Relaxed surfaces of Nb3Ni3C (Fd-3m)

Miller indices refer to the conventional cell with roughly a = 11.2 Å. A slab's termination, or an adsorbate's site, needn't be the most stable one. Unless it was free, the lattice is the bulk crystal's, which may come from another functional.

A (111) slab (8 C, 24 Nb and 24 Ni atoms), relaxed in PBEsol with the first 21 atoms held:
56
Lattice="7.9473 0 0 -3.9736 6.8826 0 0 0 26.3229" pbc="T T F"
Ni 0 0 11.108
Ni 3.974 0 11.108
Ni -1.987 3.441 11.108
C 1.987 3.441 11.108
Ni 5.96 1.147 11.871
Nb 0.413 2.533 12.257
Nb 3.56 2.533 12.257
Nb 1.987 5.258 12.257
Ni 1.987 0.337 12.444
Ni -0.702 4.993 12.444
Ni 4.675 4.993 12.444
Nb 4.387 0.239 13.879
Nb 7.534 0.239 13.879
Nb 5.96 2.964 13.879
C 0 2.294 14.353
C 3.974 2.294 14.353
Ni -1.987 5.735 14.353
C 1.987 5.735 14.353
Nb 1.987 1.624 14.826
Nb 0.413 4.35 14.826
Nb 3.56 4.35 14.826
Nb 0.492 2.578 7.588
Nb 3.481 2.578 7.588
Nb 1.987 5.167 7.588
C 1.987 1.069 7.722
C -0.068 4.628 7.722
C 4.042 4.628 7.722
Ni 5.96 1.147 7.842
Nb -1.987 3.967 8.404
Nb -3.518 6.62 8.404
Nb -0.455 6.62 8.404
Ni -0.728 1.874 9.747
Ni 4.701 1.874 9.747
Ni 1.987 6.576 9.747
Nb 1.987 1.644 9.954
Nb 0.43 4.34 9.954
Nb 3.544 4.34 9.954
Ni -1.987 5.735 10.369
Ni -1.987 4.247 16.231
Ni -3.276 6.48 16.231
Ni -0.698 6.48 16.231
Nb -0.443 2.038 16.488
Nb 4.417 2.038 16.488
Nb 1.987 6.247 16.488
Ni 1.987 3.441 16.779
Ni 1.987 1.165 17.564
Ni 0.015 4.58 17.564
Ni 3.959 4.58 17.564
C 5.96 1.147 17.854
Ni -1.987 5.735 18.136
Nb 4.234 0.15 18.571
Nb 7.687 0.15 18.571
Nb 5.96 3.141 18.571
Ni 0.7 2.698 18.753
Ni 3.273 2.698 18.753
Ni 1.987 4.927 18.753

A (110) slab (12 C, 36 Nb and 36 Ni atoms), relaxed in PBEsol with the first 28 atoms held:
84
Lattice="7.9473 0 0 0 11.2392 0 0 0 25.4157" pbc="T T F"
C 0 0 11.364
C 3.974 0 11.364
Nb 1.987 0.821 11.364
Ni 0.702 3.306 11.364
Ni 3.272 3.306 11.364
Nb 5.96 3.63 11.364
Ni 0 5.62 11.364
Ni 3.974 5.62 11.364
Nb 1.987 7.609 11.364
Ni 4.675 7.933 11.364
Ni 7.246 7.933 11.364
Nb 5.96 10.419 11.364
Ni 1.987 5.124 12.649
Ni 5.96 6.116 12.649
Nb 4.387 1.405 12.937
Nb 7.534 1.405 12.937
Nb 0.413 9.834 12.937
Nb 3.56 9.834 12.937
Ni 1.987 2.81 13.35
C 5.96 2.81 13.35
C 1.987 8.429 13.35
Ni 5.96 8.429 13.35
Nb 4.387 4.215 13.764
Nb 7.534 4.215 13.764
Nb 0.413 7.024 13.764
Nb 3.56 7.024 13.764
Ni 1.987 0.496 14.052
Ni 5.96 10.743 14.052
C 0 5.62 7.352
C 3.974 5.62 7.352
Nb 5.96 1.79 7.516
Ni 0.669 2.273 7.547
Ni 3.305 2.273 7.547
Nb 1.987 4.867 7.514
Nb 5.96 6.372 7.514
Ni 4.642 8.966 7.547
Ni 7.278 8.966 7.547
Nb 1.987 9.449 7.516
Ni 0 0 7.56
Ni 3.974 0 7.56
Ni 1.987 0.527 8.71
Ni 5.96 10.713 8.71
Nb 4.389 4.231 8.938
Nb 7.532 4.231 8.938
Nb 0.416 7.008 8.938
Nb 3.558 7.008 8.938
C 5.96 2.817 9.317
C 1.987 8.422 9.317
Ni 1.987 2.824 9.402
Ni 5.96 8.415 9.402
Nb 4.373 1.414 9.796
Nb 7.548 1.414 9.796
Nb 0.399 9.825 9.796
Nb 3.574 9.825 9.796
Ni 1.987 5.125 10.075
Ni 5.96 6.115 10.075
Ni 0 0 15.295
Ni 3.974 0 15.295
Nb 5.96 1.937 15.346
Ni 0.714 2.32 15.318
Ni 3.26 2.32 15.318
Ni 4.688 8.919 15.318
Ni 7.233 8.919 15.318
Nb 1.987 9.302 15.346
Nb 1.987 4.796 15.376
C 0 5.62 15.365
C 3.974 5.62 15.365
Nb 5.96 6.443 15.376
Ni 1.987 0.504 16.645
Ni 5.96 10.735 16.645
Nb 4.503 4.158 16.859
Nb 7.418 4.158 16.859
Nb 0.53 7.082 16.859
Nb 3.444 7.082 16.859
Ni 1.987 2.864 17.304
Ni 5.96 8.375 17.304
Nb 4.231 1.414 17.502
Nb 7.69 1.414 17.502
C 5.96 2.681 17.524
C 1.987 8.558 17.524
Nb 0.257 9.825 17.502
Nb 3.716 9.825 17.502
Ni 1.987 5.129 17.826
Ni 5.96 6.11 17.826

A (331) slab (16 C, 48 Nb and 48 Ni atoms), relaxed in PBEsol with the first 41 atoms held:
112
Lattice="7.9473 0 0 3.9736 17.3207 0 0 0 25.0938" pbc="T T F"
Ni 4.675 10.511 11.03
Ni 7.246 10.511 11.03
Nb 9.934 10.826 10.956
Nb 4.387 17.226 11.064
Nb 7.534 17.226 11.064
Nb 5.96 8.092 11.6
Ni 9.934 13.54 11.636
Ni 1.987 2.011 11.713
C 3.974 7.293 11.788
C 7.947 7.293 11.788
C 5.96 15.953 11.788
Ni 9.934 15.953 11.788
Ni 5.96 1.046 11.94
Ni 5.96 12.575 11.864
Nb 1.987 6.494 11.977
Ni 3.272 4.075 12.547
Ni 8.649 4.075 12.547
Nb 4.387 14.681 12.513
Nb 7.534 14.681 12.513
Nb 5.96 3.759 12.621
Nb 3.56 9.021 12.998
Nb 8.361 9.021 12.998
Ni 3.974 1.823 13.078
Ni 7.947 1.823 13.078
Ni 5.96 10.484 13.078
C 9.934 10.484 13.078
Nb 3.56 11.946 13.158
Nb 8.361 11.946 13.158
Nb 5.96 17.208 13.534
Nb 4.387 6.287 13.642
Nb 7.534 6.287 13.642
Ni 8.649 16.892 13.608
Ni 11.219 16.892 13.608
Ni 1.987 2.601 14.215
Nb 9.934 14.473 14.179
Ni 5.96 8.393 14.291
Ni 5.96 1.635 14.442
Ni 1.987 5.014 14.367
C 5.96 5.014 14.367
C 3.974 13.674 14.367
C 7.947 13.674 14.367
Nb 2.091 8.007 7.678
Ni 4.588 8.581 7.656
C 5.952 14.855 7.747
Nb 7.712 13.669 8.03
Ni 9.942 15.16 7.97
Ni 4.028 6.354 8.135
Ni 7.941 6.516 8.135
Nb 4.216 13.643 8.055
Nb 4.523 16.425 8.207
Nb 7.392 16.42 8.208
Nb 5.987 4.609 8.456
Ni 3.316 4.159 8.602
Ni 8.599 4.234 8.588
Nb 3.714 10.822 8.628
Nb 8.139 10.939 8.698
C 9.878 9.672 8.971
C 4.012 0.93 9.061
C 7.904 0.933 9.061
Nb 1.984 1.629 9.075
Ni 5.961 7.182 9.133
Ni 9.932 12.95 9.102
Ni 6.018 9.549 9.221
Ni 1.999 6.137 9.333
Ni 5.93 12.001 9.338
Nb 5.959 0.093 9.402
Nb 3.498 8.348 9.946
Nb 8.398 8.353 9.955
Ni 8.667 15.016 10
Ni 11.21 15.015 10.004
Nb 5.963 14.639 10.065
Nb 4.401 2.571 10.373
Nb 7.523 2.576 10.373
Ni 1.985 4.065 10.526
C 5.962 4.064 10.45
Ni 3.961 12.755 10.535
Ni 7.945 12.76 10.53
Nb 4.392 5.552 10.6
Nb 7.542 5.555 10.589
Ni 1.987 7.4 14.466
Nb 5.963 12.859 14.596
Nb 4.401 3.76 15.136
Nb 7.533 3.752 15.116
Ni 4.676 10.468 15.108
Ni 7.248 10.468 15.108
Nb 9.937 10.095 15.211
Nb 7.488 15.416 15.528
Nb 3.517 1.058 15.638
Ni 3.967 8.169 15.613
Ni 7.954 8.169 15.611
Nb 4.479 15.423 15.571
Nb 0.47 1.032 15.695
Ni 9.734 16.939 15.715
C 5.994 16.902 15.819
Nb 5.963 6.436 15.999
Ni 3.268 5.977 16.074
Ni 8.658 5.978 16.074
Nb 3.423 12.619 16.194
Nb 8.501 12.622 16.197
Ni 5.961 9.072 16.599
Nb 1.997 3.45 16.661
Ni 9.97 14.822 16.684
Ni 1.987 8.026 16.845
Nb 5.991 1.992 16.918
Ni 5.962 11.464 16.919
Ni 5.958 13.795 16.887
C 3.965 2.668 16.964
C 7.986 2.712 16.965
C 9.935 11.297 17.172
Nb 3.653 9.997 17.374
Nb 8.27 9.995 17.371
Ni 11.246 16.729 17.37

A (211) slab (20 C, 60 Nb and 60 Ni atoms), relaxed in PBEsol with the first 52 atoms held:
140
Lattice="7.9473 0 0 0 19.4668 0 0 0 26.2509" pbc="T T F"
Nb 4.387 1.149 11.07
Nb 7.534 1.149 11.07
Nb 4.387 15.749 11.07
Nb 7.534 15.749 11.07
Ni 4.675 7.825 11.236
Ni 7.246 7.825 11.236
Ni 1.987 14.314 11.168
Nb 1.987 2.771 11.501
Nb 1.987 7.637 11.501
Ni 1.987 0 11.978
C 5.96 0 11.978
Ni 5.96 5.726 11.978
C 1.987 9.733 11.978
Ni 5.96 9.733 11.978
Ni 5.96 13.741 11.978
Nb 1.987 11.829 12.456
Nb 1.987 16.696 12.456
Ni 4.675 11.642 12.72
Ni 7.246 11.642 12.72
Ni 1.987 5.153 12.788
Nb 4.387 3.718 12.887
Nb 7.534 3.718 12.887
Nb 4.387 18.318 12.887
Nb 7.534 18.318 12.887
Ni 0 6.489 13.125
Ni 3.974 6.489 13.125
C 0 16.222 13.125
C 3.974 16.222 13.125
Nb 0.413 9.26 13.364
Nb 3.56 9.26 13.364
Nb 0.413 14.126 13.364
Nb 3.56 14.126 13.364
Ni 0.702 1.336 13.53
Ni 3.272 1.336 13.53
Ni 5.96 7.825 13.462
Nb 5.96 1.149 13.795
Nb 5.96 15.749 13.795
Ni 1.987 3.244 14.273
C 5.96 3.244 14.273
Ni 1.987 7.252 14.273
C 1.987 12.978 14.273
Ni 5.96 12.978 14.273
Ni 1.987 18.704 14.273
Nb 5.96 5.34 14.75
Nb 5.96 10.207 14.75
Ni 0.702 5.153 15.015
Ni 3.272 5.153 15.015
Ni 5.96 18.131 15.083
Nb 0.413 11.829 15.181
Nb 3.56 11.829 15.181
Nb 0.413 16.696 15.181
Nb 3.56 16.696 15.181
Ni 1.987 12.711 7.538
C 5.96 12.846 7.585
Ni 5.96 18.647 7.687
Nb 1.987 10.121 8.125
Nb 1.987 5.056 8.172
Ni 4.701 5.049 8.29
Ni 7.22 5.049 8.29
Nb 4.36 11.875 8.335
Nb 7.561 11.875 8.335
C 4.059 9.728 8.39
C 7.862 9.728 8.39
Ni 1.987 18.239 8.443
Nb 4.209 16.769 8.481
Nb 7.712 16.769 8.481
Ni 4.022 0.084 8.674
Ni 7.899 0.084 8.674
Ni 5.96 1.411 8.904
Nb 0.51 2.774 8.851
Nb 3.464 2.774 8.851
Nb 0.454 7.71 8.869
Nb 3.52 7.71 8.869
Ni 0.747 14.291 8.998
Ni 3.227 14.291 8.998
Nb 5.96 9.346 9.279
Nb 5.96 14.048 9.3
C 5.96 16.189 9.52
Ni 5.96 6.599 9.567
Ni 1.987 0.794 9.665
C 1.987 6.466 9.681
Ni 1.987 16.225 9.696
Ni 1.987 12.184 9.778
Nb 5.96 18.31 10.125
Nb 5.96 3.696 10.185
Ni 5.96 11.642 10.526
Ni 0.697 18.123 10.474
Ni 3.277 18.123 10.474
Nb 0.391 5.365 10.636
Nb 3.583 5.365 10.636
Nb 0.42 10.185 10.594
Nb 3.554 10.185 10.594
C 0.016 3.248 10.808
C 3.958 3.248 10.808
Ni 0.014 12.99 10.85
Ni 3.959 12.99 10.85
Ni 4.017 0.03 15.387
Ni 7.904 0.03 15.387
C 3.998 9.744 15.47
C 7.923 9.744 15.47
Ni 1.987 1.313 15.732
Nb 4.405 2.782 15.668
Nb 7.516 2.782 15.668
Nb 4.413 7.654 15.685
Nb 7.508 7.654 15.685
Ni 4.673 14.325 15.775
Ni 7.248 14.325 15.775
Nb 1.987 9.306 16.026
Nb 1.987 14.148 16.108
Ni 5.96 12.195 16.546
C 5.96 6.447 16.596
Ni 5.96 16.217 16.563
Ni 5.96 0.701 16.725
Ni 1.987 6.321 16.654
C 1.987 16.247 16.728
Nb 1.987 18.369 16.855
Nb 1.987 3.629 16.968
Ni 4.643 18.113 17.212
Ni 7.278 18.113 17.212
Ni 1.987 11.678 17.324
Nb 4.422 5.216 17.401
Nb 7.499 5.216 17.401
Nb 4.454 10.224 17.537
Nb 7.467 10.224 17.537
Ni 0.033 12.932 17.586
Ni 3.94 12.932 17.586
Nb 0.416 1.1 17.756
Nb 3.558 1.1 17.756
Ni 5.96 14.216 17.813
Nb 0.254 15.677 17.793
Nb 3.719 15.677 17.793
C 0.12 3.192 17.883
C 3.854 3.192 17.883
Ni 0.697 7.754 17.969
Ni 3.276 7.754 17.969
Nb 5.96 2.884 18.08
Nb 5.96 7.779 18.241
Ni 1.987 9.658 18.455
Ni 1.987 13.831 18.57
C 5.96 9.715 18.796
